Relaxed point defects in AgCuIn2Te2Se2 (C2)

Each is one defect in a periodic cell, named by the atoms that it adds and removes. Nearby atoms may have rearranged, and its site needn't be the most stable one. Unless it was free, the lattice is the bulk crystal's, which may come from another functional.

As in place of one Se atom (Ag6AsCu6In12Se11Te12, charge +1), loosely relaxed in r2SCAN+rVV10:
48
Lattice="-4.281 6.1016 8.742 -4.281 -6.1016 8.742 8.6203 0 8.6928" pbc="T T T"
In 0.053 0.044 4.382
Ag 4.273 0.038 4.389
Se -0.088 -1.474 6.514
In -2.132 3.342 6.462
Cu -2.128 -2.78 6.718
Te -2.069 -4.566 8.542
Te 2.083 1.753 8.496
In 4.155 -0.067 8.615
Ag -0.01 -0.062 8.729
Te -1.909 1.924 8.849
Ag -4.278 6.034 8.811
In -4.259 0.629 9.068
As -4.438 -1.729 10.079
In -2.119 -2.874 10.763
Se 4.153 -1.499 10.812
Cu 2.12 -2.814 10.887
Se 0.136 -1.48 10.913
In 2.224 3.158 10.901
Cu -2.009 3.401 10.934
Se -4.115 4.606 11.004
Se 0.054 4.647 10.964
Ag 4.329 0.343 12.554
Te -2.175 1.669 12.823
Te 6.545 1.831 12.829
Te 2.108 -4.309 12.945
In 0.022 -0.037 13.092
Te -2.078 -4.306 13.166
Te 2.175 1.73 13.314
Ag -4.396 0.358 13.622
Cu -2.016 -2.793 15.211
In -2.173 3.15 15.211
Cu 2.203 3.431 15.235
Se 0.059 4.576 15.213
Se 4.242 4.697 15.204
Se -4.069 -1.512 15.319
Se -0.006 -1.483 15.272
In 2.182 -2.954 15.379
Se 4.444 -1.667 16.192
Te 2.016 1.883 17.258
In -4.134 -0.066 17.514
Ag 0.034 -0.072 17.491
Te 2.127 -4.593 17.624
Te -2.033 1.729 17.609
Cu 2.202 -2.809 19.452
In 2.184 3.347 19.619
Se 0.169 -1.502 19.671
In -0.007 0.055 21.774
Te 2.077 1.906 22.002

As in place of one Se atom (Ag16AsCu16In32Se31Te32, charge -1), relaxed in r2SCAN+rVV10:
128
Lattice="-17.2017 0 0.0655 8.6203 12.2032 8.6928 -8.6203 12.2032 -8.6928" pbc="T T T"
In -19.369 9.333 -6.478
In -10.767 9.345 -6.502
Cu -23.671 9.437 -6.468
Cu -15.068 9.437 -6.5
Se -21.616 10.737 -6.503
Se -13.021 10.744 -6.544
Se -8.52 10.747 -6.467
Se -17.121 10.744 -6.438
Te -15.116 7.86 -4.487
Te -6.508 7.85 -4.517
Te -10.833 13.909 -4.488
Te -19.41 13.952 -4.475
In -12.923 6.151 -4.306
In -4.305 6.153 -4.327
Ag -21.5 12.14 -4.277
Ag -12.939 12.124 -4.301
In -17.209 12.262 -4.294
In -8.585 12.274 -4.319
Ag -17.211 18.265 -4.288
Te -10.714 7.842 -4.153
Te -6.383 13.942 -4.19
Te -19.306 7.851 -4.122
Te -15.007 13.956 -4.143
Cu -6.452 3.346 -2.169
Se -4.393 4.636 -2.194
Se -13.008 4.654 -2.154
In -6.463 9.338 -2.159
Se -8.714 10.74 -2.185
Se -17.302 10.76 -2.151
In -10.736 15.434 -2.157
In -2.172 15.44 -2.185
Cu -15.042 15.568 -2.157
Cu -6.456 15.55 -2.199
Se -12.988 16.854 -2.177
Se -4.407 16.865 -2.211
In -19.312 3.25 -2.09
In -10.767 3.237 -2.139
Cu -15.069 3.355 -2.077
Se -8.514 4.643 -2.109
Se -17.102 4.687 -2.059
In -15.064 9.322 -2.114
Cu -10.758 9.424 -2.139
Cu -19.351 9.465 -2.139
Se -12.813 10.73 -2.086
Se -4.217 10.747 -2.121
Se -17.117 16.846 -2.078
Se -8.504 16.867 -2.122
Te -6.496 1.754 -0.157
Te -2.159 7.87 -0.208
Te -6.499 13.974 -0.167
Te -2.202 20.06 -0.169
Te -15.094 1.759 -0.084
Te -10.821 7.841 -0.133
Te -15.092 13.968 -0.142
Te -10.79 20.049 -0.137
In -4.287 0.058 0.005
Ag -4.248 6.077 0.025
In -8.606 6.162 0.034
Ag -8.59 12.164 0.034
Ag 0.013 12.165 0.013
In -12.896 12.259 0.047
In -4.311 12.259 0.025
In -8.593 18.34 0.045
Ag -4.3 18.258 0.024
In -0.003 18.361 0.001
Ag -8.587 24.362 0.045
In -12.918 0.07 0.061
Ag -12.935 6.05 0.098
Ag -12.892 18.258 0.051
Ag -17.186 24.37 0.071
Te -10.694 1.739 0.209
Te -2.098 1.744 0.194
In -0.014 6.077 0.155
Te -15.029 7.847 0.225
Te -6.391 7.841 0.194
Te -2.099 13.95 0.173
Te -10.696 13.959 0.215
Te -14.997 20.049 0.222
Te -6.4 20.051 0.194
Se -0.093 16.848 2.143
In -6.46 3.247 2.197
Cu -10.75 3.335 2.206
Cu -2.15 3.318 2.201
In 1.992 3.336 2.189
Se -4.211 4.638 2.23
Se -8.708 4.653 2.178
In -10.749 9.338 2.218
In -2.153 9.311 2.167
Cu -15.045 9.446 2.213
Cu -6.448 9.439 2.192
Se -4.399 10.748 2.167
Se 0.094 10.745 2.217
Se -12.993 10.758 2.197
In -15.043 15.434 2.229
In -6.451 15.42 2.215
Cu -10.75 15.535 2.228
Cu -2.148 15.544 2.173
Se -8.698 16.841 2.193
Se -4.206 16.844 2.237
Se -12.821 4.595 2.273
As -0.226 4.646 2.269
Se -8.501 10.75 2.25
Se -12.801 16.853 2.273
Te -6.485 7.848 4.206
Te 2.104 7.866 4.167
Te -10.792 13.959 4.247
Te -2.196 13.96 4.189
Ag 0.004 6.068 4.331
In -12.909 6.147 4.374
In -4.264 6.164 4.371
Ag -4.301 12.163 4.389
Ag 4.313 12.163 4.356
In -8.587 12.263 4.4
In 0.001 12.256 4.36
Ag -8.585 18.252 4.413
Ag 0.012 18.259 4.371
Te 2.205 13.953 4.525
Te -10.702 7.843 4.572
Te -2.091 7.894 4.568
Te -6.393 13.965 4.592
In 2.175 9.329 6.523
Se -8.689 10.744 6.539
Se -0.072 10.755 6.511
In -6.433 9.343 6.56
Cu -10.736 9.439 6.567
Cu -2.128 9.475 6.582
Se 4.416 10.743 6.56
Se -4.19 10.757 6.61

As in place of one Se atom (Ag16AsCu16In32Se31Te32, atomic moments summing to 0.8 μB), relaxed in r2SCAN+rVV10:
128
Lattice="-17.2017 0 0.0655 8.6203 12.2032 8.6928 -8.6203 12.2032 -8.6928" pbc="T T T"
In -19.37 9.333 -6.477
In -10.765 9.334 -6.505
Cu -15.063 9.45 -6.513
Cu -23.669 9.452 -6.476
Se -21.614 10.748 -6.494
Se -13.014 10.753 -6.533
Se -8.522 10.753 -6.478
Se -17.118 10.75 -6.45
Te -15.108 7.867 -4.497
Te -6.509 7.861 -4.528
Te -10.815 13.925 -4.483
Te -19.396 13.96 -4.48
In -12.923 6.148 -4.308
In -4.308 6.158 -4.336
Ag -12.926 12.145 -4.298
Ag -21.486 12.16 -4.273
In -17.197 12.257 -4.302
In -8.582 12.253 -4.318
Ag -17.21 18.281 -4.286
Te -6.385 13.938 -4.183
Te -10.715 7.843 -4.149
Te -19.305 7.856 -4.119
Te -15 13.965 -4.144
Cu -6.446 3.36 -2.18
Se -13.009 4.655 -2.153
Se -4.393 4.652 -2.194
In -6.457 9.334 -2.161
Se -8.711 10.738 -2.177
In -2.165 15.434 -2.179
Cu -6.458 15.549 -2.197
Cu -15.051 15.563 -2.152
Se -12.998 16.856 -2.17
Se -4.406 16.854 -2.205
In -10.766 3.237 -2.147
In -19.321 3.255 -2.098
Cu -15.066 3.353 -2.087
Se -8.512 4.646 -2.112
Se -17.102 4.683 -2.068
In -15.067 9.313 -2.115
Cu -10.759 9.434 -2.145
Cu -19.337 9.476 -2.141
Se -12.815 10.733 -2.089
Se -4.21 10.749 -2.126
Se -17.293 10.768 -2.149
In -10.746 15.44 -2.138
Se -17.116 16.851 -2.082
Se -8.507 16.865 -2.115
Te -6.487 1.767 -0.167
Te -2.159 7.876 -0.21
Te -6.5 13.97 -0.168
Te -2.203 20.059 -0.176
Te -15.089 1.749 -0.1
Te -10.82 7.847 -0.139
Te -15.1 13.969 -0.138
Te -10.793 20.055 -0.14
In -4.289 0.053 0.01
Ag -4.258 6.1 0.017
In -8.61 6.157 0.033
Ag -8.59 12.169 0.039
Ag 0.012 12.166 0.022
In -4.311 12.256 0.024
Ag -4.299 18.262 0.023
In -0.004 18.359 0.002
Ag -8.583 24.38 0.04
Ag 0.005 24.392 0.004
In -12.908 0.061 0.061
Ag -12.923 6.066 0.089
In -0.032 6.065 0.139
In -12.911 12.251 0.052
Ag -12.895 18.266 0.058
In -8.601 18.34 0.051
Te -10.694 1.746 0.208
Te -2.101 1.767 0.2
Te -15.038 7.835 0.23
Te -6.399 7.847 0.198
Te -10.705 13.949 0.222
Te -2.1 13.947 0.178
Te -6.402 20.048 0.194
Te -15 20.052 0.225
Se -0.095 16.851 2.147
Cu -10.747 3.345 2.2
In -6.448 3.251 2.191
Cu -2.155 3.336 2.223
In 2.001 3.298 2.179
Se -8.702 4.658 2.184
Se -4.203 4.667 2.228
In -10.753 9.332 2.221
In -2.15 9.314 2.168
Cu -15.043 9.426 2.229
Cu -6.445 9.451 2.189
Se -13.003 10.748 2.203
Se 0.102 10.738 2.218
Se -4.396 10.751 2.169
In -15.045 15.439 2.229
In -6.451 15.423 2.211
Cu -10.748 15.533 2.23
Cu -2.146 15.546 2.172
Se -8.7 16.842 2.198
Se -4.204 16.844 2.234
Se -12.826 4.593 2.256
As -0.203 4.651 2.281
Se -8.505 10.748 2.251
Se -12.797 16.852 2.271
Te 2.103 7.84 4.166
Te -6.488 7.86 4.205
Te -10.796 13.955 4.245
Te -2.194 13.959 4.185
Ag -0.016 6.078 4.344
In -12.906 6.118 4.375
In -4.272 6.171 4.382
Ag -4.298 12.168 4.39
Ag 4.309 12.166 4.355
In -8.589 12.261 4.402
In 0.006 12.257 4.355
Ag -8.58 18.269 4.408
Ag 0.017 18.268 4.37
Te 2.207 13.957 4.523
Te -10.715 7.837 4.575
Te -2.098 7.903 4.573
Te -6.393 13.964 4.586
In 2.17 9.324 6.524
Se -8.693 10.749 6.546
Se -0.065 10.763 6.512
In -6.438 9.345 6.565
Cu -10.736 9.442 6.563
Cu -2.119 9.485 6.584
Se 4.414 10.743 6.56
Se -4.189 10.757 6.608
